Relaxed structures: 4H SiC(10-10) on Cmcm InBr(010)

2 cells of SiC(10-10) on 3 of InBr(010), with [1-210] along [10-1]; the film is strained by +4.0% and −4.8% in the plane and −0.2% along its normal. The learned potential PET-MAD placed the film on the substrate, for up to three pairs of terminations. DFT then relaxed up to 6 Å on each side of the interface, with the rest of the substrate held and the rest of the film rigid, and the same atoms of each slab alone.

The interface (24 Br, 56 C, 24 In and 56 Si atoms), relaxed in r2SCAN+rVV10:
160
Lattice="4.4992 4.5398 0 -8.9983 4.5398 0 0 0 56" pbc="T T F"
In -4.498 3.402 7.168
In 0.002 3.402 7.168
In -4.498 7.942 7.168
Br -2.25 1.142 7.757
Br -6.749 5.682 7.757
Br -2.25 5.682 7.757
Br -4.499 3.412 10.159
Br 0 3.412 10.159
Br -4.499 7.952 10.159
In -2.249 1.138 10.74
In -6.748 5.678 10.74
In -2.249 5.678 10.74
In -6.749 3.405 13.312
In -2.25 3.405 13.312
In 2.25 3.405 13.312
Br 0 1.135 13.905
Br -4.499 5.675 13.905
Br 0 5.675 13.905
Br -6.749 3.405 16.297
Br -2.25 3.405 16.297
Br 2.25 3.405 16.297
In 0 1.135 16.89
In -4.499 5.675 16.89
In 0 5.675 16.89
In -4.499 3.405 19.419
In 0 3.405 19.419
In -4.499 7.945 19.419
Br -2.25 1.135 20.013
Br -6.749 5.675 20.013
Br -2.25 5.675 20.013
Br -4.499 3.405 22.405
Br 0 3.405 22.405
Br -4.499 7.945 22.405
In -2.25 1.135 22.998
In -6.749 5.675 22.998
In -2.25 5.675 22.998
In -2.16 3.393 25.458
In -2.603 8.014 25.536
Br -0.116 6.027 26.106
Br -0.028 1.387 26.179
Br -4.842 5.913 26.185
In 2.14 3.012 27.276
Br -6.974 3.565 28.489
In 0.573 5.294 28.707
Br -2.01 3.662 28.837
Br -0.986 0.605 29.908
In -4.245 6.76 29.979
In -7.029 6.443 30.153
Si -2.251 3.833 31.254
Si 0.011 6.068 31.33
C -3.487 5.104 31.357
C -1.203 7.292 31.473
C -2.856 2.202 32.013
C -0.639 4.423 32.017
Si 0.661 3.124 32.086
Si -5.031 4.34 32.104
Si -1.585 0.902 32.171
C -6.321 5.62 32.166
Si -2.72 6.591 32.231
C -4.043 7.827 32.153
C 2.161 3.919 32.943
Si -7.811 4.822 32.947
C -0.093 1.627 32.973
Si -5.54 7.122 32.986
Si -3.312 2.62 33.884
C -4.595 3.921 33.929
Si -1.049 4.858 33.9
C -2.327 6.155 33.996
C 0.485 5.599 34.743
Si -0.48 2.017 34.766
Si -6.103 3.166 34.799
C -1.771 3.32 34.757
Si 1.773 4.296 34.756
C -7.411 4.456 34.771
Si -3.865 5.431 34.804
C -5.162 6.736 34.79
C 1.031 2.771 35.614
C 3.282 5.036 35.623
Si -6.676 5.989 35.634
Si -4.421 8.26 35.639
Si -2.174 3.727 36.566
C -3.468 5.039 36.581
Si 0.076 5.997 36.566
C -1.219 7.309 36.581
Si -1.607 0.885 37.415
C -2.9 2.194 37.432
Si 0.642 3.155 37.415
Si -4.981 4.291 37.446
C -0.65 4.464 37.432
C -6.274 5.6 37.428
Si -2.731 6.561 37.446
C -4.024 7.87 37.428
C -0.094 1.634 38.28
C 2.155 3.903 38.28
Si -7.796 4.863 38.294
Si -5.547 7.133 38.294
Si -3.298 2.592 39.223
C -4.593 3.904 39.238
Si -1.049 4.862 39.223
C -2.344 6.174 39.238
Si -0.482 2.02 40.072
Si -6.106 3.156 40.103
C -1.775 3.329 40.089
Si 1.767 4.29 40.072
C -7.399 4.465 40.084
Si -3.856 5.426 40.103
C 0.474 5.599 40.089
C -5.149 6.735 40.084
C 1.03 2.768 40.937
C 3.28 5.038 40.937
Si -6.671 5.998 40.95
Si -4.422 8.268 40.95
Si -2.174 3.727 41.879
C -3.468 5.039 41.894
Si 0.076 5.997 41.879
C -1.219 7.309 41.894
Si -1.607 0.885 42.728
C -2.9 2.194 42.746
Si 0.642 3.155 42.728
C -0.65 4.464 42.746
C -6.274 5.6 42.741
C -4.024 7.87 42.741
Si -4.981 4.291 42.76
Si -2.731 6.561 42.76
C -0.094 1.634 43.594
C 2.155 3.903 43.594
Si -7.796 4.863 43.607
Si -5.547 7.133 43.607
Si -3.282 2.577 44.531
C -4.591 3.902 44.535
Si -1.032 4.847 44.531
C -2.342 6.172 44.535
Si -0.473 2.013 45.416
Si -6.107 3.157 45.363
C -1.765 3.32 45.358
Si 1.777 4.283 45.416
C -7.398 4.465 45.439
Si -3.857 5.427 45.363
C 0.484 5.59 45.358
C -5.149 6.734 45.439
C 1.019 2.781 46.307
C 3.268 5.05 46.307
Si -6.692 6.019 46.297
Si -4.443 8.289 46.297
C -3.44 5.008 47.111
C -1.19 7.278 47.111
Si -2.133 3.695 47.171
Si 0.116 5.965 47.171
C -2.988 2.29 48.008
Si -4.801 4.109 47.955
C -0.738 4.56 48.008
Si -2.551 6.379 47.955
Si -1.706 0.991 48.25
Si 0.543 3.26 48.25
C -6.112 5.434 48.275
C -3.863 7.704 48.275
C -0.044 1.588 48.806
C 2.205 3.858 48.806
Si -7.836 4.899 48.767
Si -5.587 7.169 48.767

The strained slab of 4H SiC(10-10) alone (56 C and 56 Si atoms), relaxed in r2SCAN+rVV10:
112
Lattice="4.4992 4.5398 0 -8.9983 4.5398 0 0 0 30.72" pbc="T T F"
C -3.465 5.035 6.623
C -1.215 7.305 6.623
Si -2.253 3.808 6.663
Si -0.003 6.078 6.663
C -2.787 2.083 7.188
Si -5.105 4.416 7.229
C -0.538 4.353 7.189
Si -2.856 6.686 7.229
C -6.407 5.736 7.442
C -4.158 8.007 7.442
Si -1.48 0.76 7.501
Si 0.768 3.03 7.501
C -0.112 1.65 8.332
C 2.138 3.92 8.332
Si -7.817 4.887 8.276
Si -5.568 7.157 8.276
Si -3.347 2.641 9.13
C -4.644 3.951 9.123
Si -1.097 4.911 9.13
C -2.394 6.221 9.123
Si -6.138 3.188 10.031
C -1.818 3.37 10.011
Si -3.889 5.458 10.031
C 0.432 5.64 10.011
Si -0.527 2.065 10.083
Si 1.723 4.335 10.083
C -7.428 4.495 10.077
C -5.178 6.765 10.077
C 0.994 2.804 10.914
C 3.244 5.074 10.914
Si -6.698 6.025 10.916
Si -4.449 8.295 10.916
Si -2.214 3.768 11.839
Si 0.036 6.037 11.839
C -3.508 5.08 11.854
C -1.259 7.35 11.854
Si -1.647 0.926 12.688
C -2.94 2.234 12.705
Si 0.602 3.196 12.688
Si -5.021 4.332 12.719
C -0.69 4.504 12.705
C -6.314 5.64 12.7
Si -2.772 6.601 12.719
C -4.064 7.91 12.7
C -0.135 1.674 13.553
C 2.115 3.944 13.553
Si -7.836 4.903 13.566
Si -5.587 7.173 13.566
Si -3.339 2.633 14.495
C -4.633 3.945 14.51
Si -1.089 4.902 14.495
C -2.384 6.215 14.51
Si -0.523 2.061 15.344
Si 1.727 4.331 15.344
Si -6.146 3.197 15.376
C -1.815 3.369 15.362
C -7.439 4.505 15.357
Si -3.896 5.466 15.376
C 0.434 5.639 15.362
C -5.189 6.775 15.357
C 0.99 2.809 16.21
C 3.24 5.079 16.21
Si -6.712 6.038 16.223
Si -4.462 8.308 16.223
Si -2.214 3.768 17.152
C -3.508 5.08 17.167
Si 0.036 6.037 17.152
C -1.259 7.35 17.167
Si -1.647 0.926 18.001
C -2.94 2.234 18.018
Si 0.602 3.196 18.001
Si -5.021 4.332 18.033
C -0.69 4.504 18.018
C -6.314 5.64 18.014
Si -2.772 6.601 18.033
C -4.064 7.91 18.014
C -0.135 1.674 18.866
C 2.115 3.944 18.866
Si -7.836 4.903 18.88
Si -5.587 7.173 18.88
Si -3.322 2.618 19.804
C -4.632 3.942 19.808
Si -1.072 4.888 19.804
C -2.382 6.212 19.808
Si -6.147 3.198 20.636
C -1.805 3.361 20.631
Si -3.897 5.467 20.636
C 0.444 5.63 20.631
Si -0.513 2.054 20.688
Si 1.737 4.324 20.688
C -7.439 4.505 20.712
C -5.189 6.775 20.712
C 0.979 2.821 21.58
C 3.228 5.091 21.58
Si -6.732 6.06 21.57
Si -4.483 8.33 21.57
Si -2.174 3.736 22.444
C -3.48 5.048 22.383
Si 0.076 6.005 22.444
C -1.23 7.319 22.383
Si -4.841 4.149 23.228
Si -2.591 6.419 23.228
C -3.028 2.331 23.281
C -0.779 4.601 23.281
Si -1.746 1.031 23.522
Si 0.503 3.301 23.522
C -6.152 5.475 23.548
C -3.903 7.745 23.548
Si -7.876 4.94 24.04
Si -5.627 7.21 24.04
C -0.084 1.629 24.079
C 2.165 3.899 24.079
